Relaxed structures: PtTc on amorphous HfO2

The learned potential PET-MAD made the oxide and the electrode by melting and quenching. DFT then relaxed the atoms toward forces of 0.1 eV/Å.

A periodic stack of oxide and electrode (Hf42O84Pt42Tc41), relaxed in r2SCAN:
209
Lattice="10.5 0 0 0 10.5 0 0 0 26.5622" pbc="T T T"
Hf 4.035 5.836 0.177
O 8.985 3.126 0.296
Hf 5.533 0.236 0.396
O 1.33 2.28 0.938
O 7.071 9.309 0.881
Hf 7.022 7.176 0.987
O 0.304 7.888 1.166
O 9.095 0.756 1.527
O 3.493 4.368 1.645
O 0.726 4.785 1.587
O 5.636 5.835 1.57
O 3.205 6.971 1.696
O 1.962 10.037 1.815
O 4.687 9.594 1.861
Hf 10.494 9.76 1.986
O 6.138 1.25 2.141
O 8.673 6.621 2.18
Hf 2.018 3.367 2.564
Hf 0.138 6.397 2.564
Hf 3.181 8.747 2.85
O 6.639 7.802 2.913
Hf 6.853 9.785 2.984
Hf 9.1 2.04 3.107
Hf 4.366 5.533 3.141
O 8.984 9.029 3.247
O 2.989 1.823 3.491
O 0.045 0.51 3.746
Hf 5.001 1.846 3.692
O 0.286 3.095 3.672
O 5.403 3.86 3.694
O 1.264 7.755 3.663
O 7.949 0.785 4.106
O 2.593 4.8 4.075
O 4.28 7.354 4.065
O 8.113 3.455 4.162
Hf 8.167 7.205 4.207
O 9.718 5.754 4.267
O 5.308 10.423 4.28
O 2.506 9.704 4.721
O 6.633 6.147 5.039
Hf 1.593 1.1 5.145
O 7.323 9.014 5.119
Hf 9.191 10.09 5.294
Hf 9.818 3.966 5.426
Hf 6.51 4.042 5.494
O 9.749 8.063 5.536
O 5.837 2.076 5.579
Hf 1.375 8.262 5.676
O 10.286 1.995 5.942
O 2.602 2.694 5.946
O 4.659 4.889 6.036
Hf 4.89 7.125 5.991
Hf 2.596 4.688 6.174
O 2.82 6.882 6.161
Hf 6.143 10.479 6.172
O 0.538 10.128 6.3
O 0.685 4.93 6.422
O 8.22 4.27 6.626
O 5.015 8.926 6.642
O 8.06 0.256 6.867
Pt 9.668 6.937 7.422
Pt 2.874 1.404 7.677
Pt 5.449 5.369 8.04
Tc 0.212 1.171 8.068
Tc 8.15 5.029 8.496
Pt 5.391 0.918 8.748
Tc 8.016 0.945 8.831
Pt 1.35 7.833 8.813
Pt 2.751 5.564 9.132
Pt 6.737 8.973 9.062
Pt 3.103 9.9 9.136
Pt 1.554 3.153 9.229
Pt 4.232 3.3 9.285
Pt 9.479 2.933 9.498
Tc 6.87 3.037 9.464
Tc 0.077 5.619 9.469
Pt 4.33 7.623 9.504
Tc 0.566 10.22 9.606
Pt 9.256 8.126 9.686
Pt 6.643 6.403 10.004
Tc 5.422 9.877 11.015
Tc 7.986 10.399 11.011
Pt 8.381 4.825 11.17
Tc 2.73 0.568 11.367
Tc 5.273 1.868 11.358
Pt 2.181 8.33 11.382
Pt 5.158 4.717 11.545
Pt 10.477 1.327 11.624
Tc 2.991 3.123 11.588
Pt 0.454 3.99 11.58
Tc 7.797 2.274 11.73
Tc 0.021 6.584 11.674
Tc 2.576 5.792 11.797
Pt 7.504 7.965 11.91
Pt 10.07 9.205 12.006
Tc 4.713 7.471 12.077
Tc 6.322 0.509 13.162
Tc 3.776 9.481 13.165
Tc 1.447 0.161 13.532
Pt 3.827 1.591 13.625
Tc 9.23 3.367 13.58
Pt 8.508 5.926 13.571
Pt 6.229 3.157 13.669
Tc 3.643 4.346 13.657
Pt 1.321 2.787 13.784
Pt 8.935 0.626 13.854
Pt 1.01 5.428 13.86
Pt 1.094 8.101 13.872
Pt 5.804 5.795 14.101
Pt 6.127 8.484 14.068
Tc 3.312 6.762 14.214
Tc 8.835 8.39 14.251
Tc 7.335 1.877 15.62
Pt 5.21 10.467 15.576
Pt 2.74 9.395 15.677
Tc 10.478 9.757 15.666
Tc 9.805 2.21 15.839
Tc 8.761 4.543 15.816
Tc 10.088 6.761 15.796
Pt 1.834 1.346 15.897
Tc 7.768 9.811 15.919
Pt 4.737 2.733 15.954
Pt 7.346 7.026 16.039
Tc 3.878 5.218 16.212
Pt 1.097 4.367 16.287
Tc 4.73 7.639 16.274
Tc 2.022 6.974 16.496
Pt 6.324 4.65 17.329
Tc 3.641 0.6 17.593
Tc 9.119 8.322 17.623
Tc 8.973 0.362 17.816
Tc 6.097 1.229 17.776
Pt 2.898 3.108 17.836
Tc 0.965 10.027 17.843
Pt 8.355 2.998 17.864
Tc 6.159 9.364 17.972
Pt 0.459 2.148 18.207
Tc 9.945 5.296 18.156
Pt 3.395 8.667 18.272
Tc 2.84 5.709 18.538
Tc 8.046 6.318 18.519
Tc 4.885 6.465 18.58
Pt 0.886 7.622 18.887
O 6.076 1.977 19.704
Hf 4.646 3.36 19.761
O 8.663 0.291 19.88
O 6.493 9.004 20.012
O 0.414 4.986 20.084
Hf 1.601 3.385 20.518
O 7.873 6.545 20.483
O 5.219 6.818 20.536
O 3.194 4.79 20.557
Hf 10.448 0.147 20.723
Hf 6.815 0.374 20.657
O 3.363 2.225 20.979
O 0.185 2.106 21.14
O 1.923 10.206 21.196
Hf 9.627 5.972 21.27
O 5.69 4.248 21.37
O 10.176 8.65 21.489
Hf 6.7 7.787 21.633
O 8.986 4.187 21.998
Hf 4.316 5.742 22.021
O 7.599 1.682 22.074
Hf 1.665 8.348 22.1
O 5.307 0.468 22.166
Hf 3.366 0.637 22.313
O 2.562 6.587 22.449
O 7.418 9.584 22.437
Hf 7.129 3.551 22.521
O 1.344 3.698 22.622
O 10.011 0.433 22.774
O 8.296 7.157 22.907
O 0.155 6.308 22.967
O 3.37 9.159 22.957
Hf 10.149 2.525 23.124
O 5.318 7.255 23.1
Hf 9.286 9.049 23.427
O 3.765 4.537 23.565
Hf 6.782 0.716 23.84
O 5.774 2.587 23.916
Hf 1.726 5.271 23.91
O 0.855 8.784 23.852
O 2.866 1.411 24.105
O 7.346 4.819 24.056
O 8.34 2.394 24.297
O 10.171 4.223 24.457
Hf 9.056 6.044 24.547
Hf 4.275 8.351 24.633
O 8.341 10.277 24.763
Hf 4.022 3.002 24.903
O 5.44 10.014 24.948
O 0.361 1.877 25.15
O 2.864 6.832 25.21
O 9.419 7.925 25.175
O 2.357 4.066 25.596
Hf 7.225 3.723 25.748
O 0.515 6.013 25.654
O 2.715 9.357 25.749
Hf 0.969 8.045 25.806
Hf 2.002 0.738 26.132
Hf 9.096 1.108 26.065
O 6.923 1.529 26.093
O 5.248 4.167 26.06
O 5.35 7.308 26.077
O 7.945 5.663 26.286
Hf 0.402 3.833 26.365
O 0.183 10.136 26.422
O 3.914 1.479 26.481

A periodic stack of oxide and electrode (Hf42O84Pt42Tc41), relaxed in r2SCAN:
209
Lattice="10.5 0 0 0 10.5 0 0 0 26.4687" pbc="T T T"
Hf 4.801 3.261 0.111
O 6.074 8.96 0.098
Hf 6.958 0.252 0.323
O 3.991 1.294 0.255
O 8.746 8.19 0.281
O 0.19 5.811 0.65
O 6.502 2.141 0.753
O 3.141 8.95 0.866
Hf 1.853 7.221 1.095
O 3.239 3.448 1.425
O 8.638 0.085 1.478
O 1.752 0.913 1.683
O 8.874 3.195 1.735
O 6.303 6.873 1.663
Hf 4.855 8.405 1.702
O 3.647 6.58 1.835
Hf 10.207 1.508 1.862
O 5.471 4.12 1.949
O 0.818 8.562 2.114
O 5.668 10.299 2.121
Hf 3.588 1.466 2.294
Hf 9.312 8.614 2.286
Hf 9.986 4.893 2.386
O 8.797 6.545 2.516
Hf 6.952 2.956 2.707
O 1.446 5.808 2.768
Hf 3.599 4.828 2.889
O 0.491 3.093 3.017
O 7.621 8.686 3.359
O 10.224 0.14 3.5
Hf 6.925 6.641 3.585
O 5.369 1.773 3.661
O 3.196 10.497 3.671
O 3.029 2.77 3.843
O 7.655 4.541 3.798
O 7.899 1.444 3.912
O 5.262 8.197 3.883
Hf 6.557 10.376 4.024
O 5.131 5.39 4.181
O 10.258 8.079 4.317
Hf 1.395 9.731 4.385
O 10.242 5.052 4.569
O 2.517 7.985 4.59
Hf 1.109 6.557 4.784
Hf 1.217 3.316 4.889
O 2.601 5.022 4.945
O 1.332 1.344 5.149
Hf 9.425 0.865 5.296
Hf 3.671 1.227 5.342
O 8.018 6.702 5.377
O 9.553 2.883 5.538
Hf 4.204 8.584 5.62
O 8.063 9.909 5.593
O 5.258 10.393 5.564
Hf 8.424 4.663 5.795
Hf 4.517 4.85 6.056
O 0.124 9.775 6.136
O 2.761 9.997 6.148
O 3.735 2.941 6.316
Hf 9.131 8.253 6.26
O 6.491 4.244 6.403
O 4.494 6.792 6.454
O 0.369 7.106 6.579
Pt 10.14 2.281 7.574
Pt 1.368 4.35 7.984
Tc 1.112 9.82 8.017
Pt 7.397 6.771 8.092
Pt 9.286 4.851 8.309
Pt 5.01 7.887 8.262
Pt 3.86 3.474 8.468
Tc 6.654 3.942 8.46
Tc 0.712 7.117 8.539
Pt 7.586 9.384 8.76
Pt 3.076 0.678 9.229
Pt 3.191 5.959 9.224
Tc 10.023 10.498 9.274
Tc 8.224 2.23 9.375
Pt 5.593 1.762 9.552
Tc 9.379 7.759 9.607
Pt 2.704 8.531 9.651
Pt 0.816 2.304 9.815
Pt 5.182 9.549 10.219
Tc 7.507 5.421 10.275
Tc 5.207 4.366 10.541
Pt 0.976 5.315 10.583
Tc 9.32 3.841 10.874
Tc 7.319 0.354 10.952
Pt 5.027 6.93 11.006
Pt 3.237 2.75 11.086
Pt 1.427 10.463 11.252
Pt 7.262 8.302 11.511
Tc 7.01 2.91 11.584
Pt 9.519 1.28 11.84
Tc 1.324 7.657 11.813
Tc 9.825 9.098 11.865
Tc 5.043 1.066 11.98
Pt 9.229 6.457 11.985
Pt 3.191 5.307 12.376
Pt 1.02 3.099 12.476
Tc 3.449 9.242 12.513
Pt 6.579 5.307 12.813
Tc 2.902 1.207 13.197
Tc 0.689 5.417 13.269
Pt 8.824 3.834 13.434
Pt 4.81 3.37 13.514
Tc 4.813 7.101 13.631
Pt 5.881 9.567 13.567
Tc 8.489 10.065 13.716
Pt 6.848 1.589 13.824
Tc 1.396 9.649 13.855
Tc 2.318 7.183 14.068
Pt 7.579 7.446 14.062
Pt 0.139 1.408 14.246
Pt 10.167 7.676 14.326
Pt 2.407 3.019 15.035
Tc 3.665 5.258 15.075
Tc 3.642 9.752 15.064
Tc 4.689 1.381 15.435
Tc 6.609 3.696 15.546
Tc 8.829 2.423 15.627
Tc 8.741 5.161 15.707
Tc 5.989 6.165 15.656
Pt 0.997 5.707 15.916
Tc 9.317 9.87 15.901
Tc 6.463 8.816 16.084
Tc 1.461 8.39 16.191
Tc 3.92 7.595 16.349
Pt 1.366 0.457 16.363
Tc 7.044 1.062 16.492
Tc 8.729 7.569 16.586
Tc 0.665 3.14 16.976
Pt 3.164 1.958 17.556
Pt 4.152 5.161 17.715
Pt 5.721 3.008 17.84
Tc 8.695 3.466 17.766
Pt 5.115 10.3 17.768
Pt 9.598 1.045 17.87
Pt 7.223 5.644 17.928
Tc 9.903 5.682 18.093
Tc 5.515 7.586 18.131
Tc 7.746 9.489 18.072
Pt 2.679 9.441 18.207
Pt 1.883 6.871 18.325
Pt 10.483 9 18.306
Tc 1.829 4.267 18.438
Tc 8.583 7.501 19.291
O 8.478 3.17 19.8
O 7.285 10.034 20.003
O 5.152 2.241 20.13
O 1.734 3.304 20.123
O 4.848 7.685 20.053
Hf 7.21 1.566 20.186
Hf 2.871 1.443 20.286
O 9.96 5.026 20.631
O 0.94 0.853 20.722
Hf 10.355 2.704 20.736
Hf 5.424 9.511 20.711
O 5.493 4.893 20.813
Hf 7.724 4.922 20.759
O 2.537 6.274 20.8
O 7.273 6.94 20.769
O 3.62 10.205 20.775
O 9.512 7.942 21.175
O 8.949 1.196 21.405
Hf 4.391 6.419 21.546
Hf 0.706 6.503 21.468
Hf 10.203 9.948 21.731
O 6.151 0.772 21.885
O 7.163 3.26 21.878
Hf 5.052 3.221 21.952
O 3.242 2.263 22.134
O 1.238 8.476 22.182
O 5.821 8.496 22.476
O 0.414 2.807 22.629
Hf 7.838 7.619 22.585
O 3.691 4.671 22.743
O 8.362 5.567 22.687
O 8.462 9.546 22.93
O 1.131 5.555 23.173
O 5.87 5.802 23.279
O 3.665 7.352 23.387
Hf 7.181 1.206 23.533
Hf 2.154 3.444 23.547
O 0.096 0.034 23.619
O 5.831 2.814 23.93
O 8.471 2.755 24.138
Hf 7.302 4.42 24.053
O 10.085 7.499 24.064
Hf 1.872 8.241 24.078
Hf 10.278 1.888 24.538
Hf 5.17 8.85 24.484
O 1.963 1.694 24.64
Hf 4.269 5.689 24.566
O 7.336 7.991 24.57
O 3.269 9.608 24.669
O 5.971 0.195 24.754
O 0.484 3.785 24.983
Hf 9.374 9.161 24.972
Hf 0.036 5.685 25.096
O 8.399 0.469 25.22
O 3.413 4 25.22
O 8.45 5.517 25.419
O 2.002 6.686 25.482
O 5.954 4.853 25.704
O 4.986 7.18 25.678
O 0.858 9.182 25.695
Hf 2.177 0.331 26.138
Hf 7.073 6.877 26.262
O 0.145 1.261 26.394

A periodic stack of oxide and electrode (Hf42O84Pt42Tc41), relaxed in r2SCAN:
209
Lattice="10.5 0 0 0 10.5 0 0 0 26.219" pbc="T T T"
Hf 2.572 9.991 0.022
O 0.581 0.277 0.104
O 5.723 0.561 0.419
Hf 0.702 4.228 0.391
Hf 6.213 9.141 0.733
O 9.322 5.304 0.789
O 2.976 1.124 1.089
O 6.75 5.016 1.076
O 7.782 2.076 1.173
O 1.41 6.015 1.325
O 7.313 7.497 1.342
O 10.065 2.981 1.515
O 4.072 6.027 1.523
Hf 9.8 0.932 1.557
O 4.735 2.724 1.638
O 2.241 3.661 1.89
O 2.304 8.969 1.882
Hf 0.625 7.835 2.013
O 9.781 9.349 2.042
Hf 8.255 3.98 2.105
O 4.969 8.461 2.215
Hf 6.061 1.374 2.339
O 7.095 10.088 2.348
Hf 5.876 6.527 2.441
O 1.017 1.057 2.729
Hf 2.971 2.013 2.912
Hf 2.768 5.247 3.133
O 7.129 2.662 3.54
O 6.849 5.109 3.539
O 4.534 0.709 3.642
O 9.118 0.841 3.565
O 1.842 7.116 3.56
Hf 3.463 8.503 3.614
O 9.356 4.691 3.693
Hf 8.432 9.243 3.688
O 9.802 7.457 3.756
O 7.179 7.669 3.929
O 4.319 6.529 4.008
O 3.994 3.671 4.067
Hf 0.567 0.586 4.606
O 1.582 4.519 4.645
O 1.856 9.434 4.633
O 2.204 1.804 4.833
Hf 8.198 6.169 4.78
Hf 5.923 4.126 5.139
O 7.096 10.458 5.059
Hf 8.006 1.765 5.202
O 9.858 9.5 5.228
O 4.58 8.849 5.282
Hf 0.712 7.843 5.449
O 9.987 2.117 5.513
Hf 10.3 4.132 5.512
O 8.034 3.966 5.741
Hf 5.181 0.299 5.773
O 6.046 2.221 5.767
O 6.426 6.065 5.855
O 9.913 6.136 6.041
Hf 2.917 3.268 6.09
O 2.494 7.014 6.09
Hf 4.517 6.934 6.237
O 4.333 4.756 6.325
O 3.862 1.629 6.828
O 1.129 3.427 6.929
Pt 8.061 9.136 8.023
Pt 0.217 8.694 8.076
Pt 9.848 0.827 8.233
Pt 8.019 3.985 8.159
Pt 2.867 9.062 8.2
Pt 5.41 9.72 8.188
Tc 9.867 5.963 8.289
Pt 7.279 1.28 8.38
Pt 2.054 6.45 8.409
Pt 7.324 6.598 8.38
Pt 5.311 4.504 8.529
Tc 4.697 1.858 8.698
Tc 0.32 3.669 8.685
Pt 4.696 7.209 8.867
Pt 1.536 0.327 9.415
Pt 2.872 3.882 9.405
Tc 9.164 7.679 10.076
Pt 9.068 2.592 10.235
Tc 6.707 8.381 10.327
Pt 6.412 3.028 10.45
Tc 0.866 5.32 10.386
Pt 8.604 10.439 10.43
Tc 8.633 5.257 10.54
Tc 5.915 0.367 10.59
Tc 3.523 1.53 10.631
Tc 1.29 8.221 10.579
Pt 5.794 5.821 10.841
Pt 3.87 9.152 10.795
Tc 3.13 6.305 10.949
Pt 1.106 2.606 11.136
Tc 1.613 0.038 11.954
Pt 4.255 3.763 11.96
Tc 10.007 9.245 12.087
Tc 7.635 7.001 12.175
Pt 10.369 6.652 12.323
Tc 9.729 3.993 12.399
Tc 5.268 1.411 12.621
Pt 7.998 1.792 12.606
Tc 5.24 7.906 12.572
Pt 7.285 9.658 12.58
Pt 7.052 4.376 12.789
Tc 1.818 4.812 12.824
Tc 2.342 7.464 13.028
Tc 2.726 2.222 13.343
Tc 0.099 1.352 13.385
Tc 4.309 5.855 13.443
Pt 3.651 9.96 13.371
Pt 8.93 8.055 14.183
Pt 0.978 9.345 14.308
Tc 8.944 0.202 14.608
Pt 4.963 3.535 14.638
Pt 6.702 6.412 14.627
Pt 0.69 3.427 14.841
Pt 8.739 4.422 14.818
Tc 0.669 6.127 14.771
Pt 5.913 10.352 14.762
Pt 7.262 2.153 15.19
Pt 4.629 8.078 15.189
Tc 2.812 5.018 15.361
Pt 3.086 10.167 15.94
Pt 2.881 2.327 16.022
Tc 0.457 0.923 16.1
Tc 2.053 7.625 16.267
Tc 7.139 8.545 16.255
Pt 8.851 6.54 16.429
Pt 10.013 9.05 16.532
Tc 6.597 4.53 16.706
Tc 9.262 2.74 16.849
Tc 5.388 1.075 16.914
Pt 4.401 6.161 16.957
Pt 8.128 0.303 17.254
Pt 0.933 4.424 17.374
Tc 4.553 3.578 17.541
Tc 0.524 6.931 17.824
Tc 3.964 8.6 17.891
Tc 6.987 2.475 18.072
Tc 6.791 6.637 18.082
Tc 1.45 9.754 18.083
Tc 8.874 4.623 18.166
Pt 1.206 2.012 18.315
Tc 3.504 0.592 18.423
Tc 8.458 8.242 18.429
Tc 5.982 9.652 18.463
O 3.853 4.257 19.293
O 3.45 7.648 19.628
O 0.976 6.452 19.779
O 6.097 6.127 19.911
O 0.71 9.962 19.963
O 6.532 2.49 20.058
O 9.302 4.282 20.145
Hf 4.253 2.599 20.421
Hf 0.847 4.526 20.384
Hf 4.047 5.904 20.472
O 8.809 8.513 20.508
O 5.953 9.582 20.533
O 2 2.871 20.566
Hf 7.284 4.476 20.552
O 3.385 0.675 20.658
Hf 0.309 8.103 20.663
Hf 0.6 1.248 20.803
Hf 3.845 9.164 20.95
Hf 6.972 7.756 20.95
O 9.189 1.285 21.292
O 5.2 4.375 21.502
O 2.53 5.303 21.637
Hf 7.255 1.422 21.803
O 7.897 6 21.797
O 4.823 7.385 21.774
O 1.931 8.666 21.889
O 5.143 1.78 22.206
O 7.432 3.297 22.407
O 0.258 4.364 22.372
O 10.41 7.159 22.463
O 1.41 1.4 22.695
O 6.913 8.392 22.859
O 4.28 9.642 22.931
Hf 3.443 1.005 23.14
Hf 9.326 5.589 23.294
Hf 5.729 4.112 23.519
O 7.282 0.491 23.604
O 3.568 3.296 23.624
Hf 2.06 4.713 23.585
O 10.02 9.75 23.722
Hf 5.074 7.868 23.801
Hf 1.066 8.273 23.811
O 5.069 5.881 24.128
O 2.513 6.75 24.052
Hf 8.202 9.103 24.241
O 1.992 10.026 24.27
O 7.649 4.993 24.392
Hf 0.352 1.122 24.496
O 0.332 5.092 24.75
O 9.113 7.254 24.679
O 3.773 0.968 25.043
O 9.164 1.959 25.017
O 5.736 2.885 25.138
O 6.586 7.982 25.233
O 1.468 2.663 25.362
Hf 7.243 1.488 25.452
O 2.811 4.703 25.681
O 4.08 8.446 25.727
Hf 7.809 6.198 26.016
O 1.313 8.078 25.976
O 8.005 10.069 25.989
Hf 3.702 2.712 26.06
Hf 2.917 6.672 26.156

A periodic stack of oxide and electrode (Hf42O84Pt42Tc41), relaxed in r2SCAN:
209
Lattice="10.5 0 0 0 10.5 0 0 0 26.2887" pbc="T T T"
Hf 5.774 4.581 0.016
O 9.096 8.53 0.069
O 4.932 0.445 0.177
Hf 3.484 7.352 0.328
Hf 3.435 1.906 0.5
Hf 7.463 7.309 0.588
O 4.04 5.533 0.896
O 1.607 1.131 0.98
O 7.386 0.05 1.079
O 9.394 6.222 1.105
O 5.554 7.965 1.093
O 9.249 2.969 1.178
O 1.739 6.501 1.308
O 6.938 5.514 1.525
O 0.716 9.374 1.513
O 3.338 8.984 1.571
Hf 9.27 9.669 1.935
Hf 5.333 9.879 1.859
Hf 7.518 1.994 2.031
O 5.831 3.247 1.997
O 3.225 3.244 2.117
Hf 9.443 4.65 2.334
O 3.774 0.836 2.454
Hf 2.666 5.156 2.548
O 7.923 8.267 2.462
Hf 2.068 10.265 2.78
O 8.919 0.808 3.095
O 0.722 4.207 3.103
O 6.149 1.013 3.249
O 4.515 5.745 3.307
Hf 6.489 5.133 3.433
O 8.055 3.428 3.475
Hf 4.527 2.485 3.615
O 8.509 5.782 3.686
O 10.066 9.026 3.841
O 5.257 9.18 3.811
O 1.087 1.104 4
O 2.329 6.465 4.243
Hf 4.276 7.483 4.335
O 2.599 9.009 4.292
Hf 8.222 7.665 4.387
O 6.365 6.878 4.527
O 2.97 3.733 4.662
Hf 1.051 2.941 4.806
O 5.867 3.681 4.768
Hf 9.352 0.319 5.066
O 4.331 1.177 5.181
O 7.838 9.445 5.223
Hf 0.992 8.195 5.261
Hf 5.958 10.434 5.287
O 7.459 1.284 5.554
O 9.668 2.387 5.602
Hf 7.649 3.251 5.722
O 9.706 7.215 5.692
O 0.728 4.693 5.879
Hf 2.705 5.304 6.115
O 4.227 6.705 6.141
O 0.39 9.882 6.172
O 8.498 4.929 6.468
O 5.467 8.962 6.643
O 1.538 6.925 6.716
Pt 3.602 0.748 7.096
Hf 10.164 5.879 7.144
Pt 1.717 2.504 7.674
Tc 9.719 2.305 7.789
Tc 5.192 7.339 7.814
Pt 5.566 4.645 8.085
Tc 1.046 10.349 8.072
Pt 6.722 1.923 8.309
Pt 8.882 0.088 8.544
Pt 2.826 8.517 8.54
Tc 5.308 9.833 8.534
Pt 8.152 4.384 8.64
Tc 4.21 2.613 8.66
Pt 2.786 4.778 8.663
Pt 10.002 8.182 8.81
Pt 7.426 8.364 8.854
Pt 0.229 4.16 9.49
Pt 3.087 0.37 9.659
Tc 0.437 1.364 9.918
Tc 6.615 6.277 9.925
Pt 4.005 6.668 10.019
Tc 8.644 2.292 10.162
Tc 1.229 6.668 10.171
Tc 7.026 0.044 10.413
Tc 9.184 6.154 10.452
Tc 1.097 9.386 10.494
Tc 5.166 1.578 10.654
Pt 5.022 4.154 10.709
Pt 2.32 2.911 10.859
Tc 5.208 8.848 10.9
Tc 7.579 4.342 11.273
Pt 9.368 10.469 11.648
Pt 7.72 8.171 11.675
Pt 2.74 7.996 11.988
Tc 0.535 5.107 12.116
Pt 3.704 0.044 12.227
Tc 9.993 2.864 12.181
Pt 3.234 5.259 12.306
Tc 5.717 6.502 12.295
Pt 10.405 7.715 12.285
Pt 7.369 1.964 12.475
Pt 1.152 0.841 12.721
Tc 4.255 2.721 12.795
Tc 8.404 5.88 13.013
Pt 6.351 10.048 13.118
Tc 1.892 3.261 13.479
Pt 6.359 4.164 13.734
Tc 8.909 9.265 13.953
Pt 4.353 8.477 14.076
Pt 1.751 6.446 14.158
Pt 1.488 9.125 14.202
Tc 9.293 1.283 14.257
Tc 6.887 7.596 14.272
Pt 10.009 4.32 14.482
Tc 3.084 0.798 14.59
Pt 5.717 1.672 14.691
Pt 4.484 5.817 14.758
Tc 9.859 7.146 15.035
Tc 0.838 1.875 15.378
Tc 7.866 2.988 15.605
Pt 3.626 3.122 15.579
Tc 7.929 5.657 15.619
Tc 7.559 10.314 15.744
Tc 1.815 4.736 15.957
Tc 10.265 9.692 16.103
Pt 4.841 10.196 16.122
Tc 5.654 7.682 16.43
Tc 2.072 10.176 16.64
Tc 5.657 4.273 16.767
Pt 1.339 7.51 16.897
Pt 8.226 7.997 16.891
Tc 10.06 3.787 16.974
Tc 9.272 1.419 17.119
Pt 6.421 1.726 17.476
Pt 3.824 6.163 17.555
Pt 1.559 2.216 17.871
Tc 7.803 3.97 18.062
Pt 9.496 6.049 18.099
Tc 6.541 6.14 18.125
Pt 3.728 8.783 18.071
Pt 3.852 0.999 18.206
Tc 3.77 3.623 18.246
Tc 1.479 5.023 18.187
Pt 6.468 9.575 18.16
O 9.398 1.165 19.01
O 0.792 9.112 19.578
Hf 0.626 0.486 20.011
O 7.756 3.519 20.019
O 6.075 5.976 20.1
Hf 7.661 1.351 20.162
O 1.9 5.87 20.181
Hf 0.378 7.333 20.277
O 3.982 8.286 20.268
O 3.61 4.078 20.426
Hf 4.044 6.286 20.374
O 6.724 9.636 20.382
O 5.643 1.32 20.543
O 8.912 7.464 20.777
O 3.043 0.864 20.969
Hf 7.979 5.493 20.998
O 9.11 10.464 20.997
Hf 1.375 4.043 21.241
Hf 4.711 9.959 21.175
O 0.321 2.341 21.311
O 10.058 5.116 21.385
Hf 4.427 2.554 21.483
Hf 7.864 8.855 21.839
O 0.853 10.478 22.018
O 7.892 1.787 22.144
O 1.091 7.588 22.09
O 3.962 6.563 22.435
O 7.126 6.943 22.374
Hf 9.751 1.059 22.708
O 2.759 2.87 22.755
O 5.529 3.511 22.756
O 7.977 4.561 22.828
O 5.87 9.117 22.758
O 3.255 9.38 22.849
O 4.574 0.939 22.944
Hf 2.402 0.771 23.004
O 1.354 4.767 23.102
Hf 2.465 7.598 23.421
O 8.838 9.831 23.48
Hf 9.843 4.942 23.566
Hf 7.107 2.84 23.731
Hf 5.807 7.024 23.89
O 9.373 2.747 24.088
O 9.855 6.748 24.228
O 0.686 1.044 24.305
Hf 3.053 4.276 24.411
O 6.73 0.87 24.499
Hf 4.964 10.162 24.479
O 4.788 5.394 24.605
O 4.227 8.119 24.841
O 2.959 0.354 25.044
O 2.307 6.119 25.022
O 6.699 8.666 25.145
O 6.953 6.119 25.343
O 1.517 8.363 25.31
Hf 8.053 10.112 25.316
O 4.412 3.151 25.571
O 10.422 4.645 25.566
O 1.959 3.109 25.685
O 7.136 3.301 25.681
Hf 10.469 2.623 25.828
Hf 1.118 10.228 25.903
Hf 0.289 6.679 25.994
O 9.699 0.552 26.253
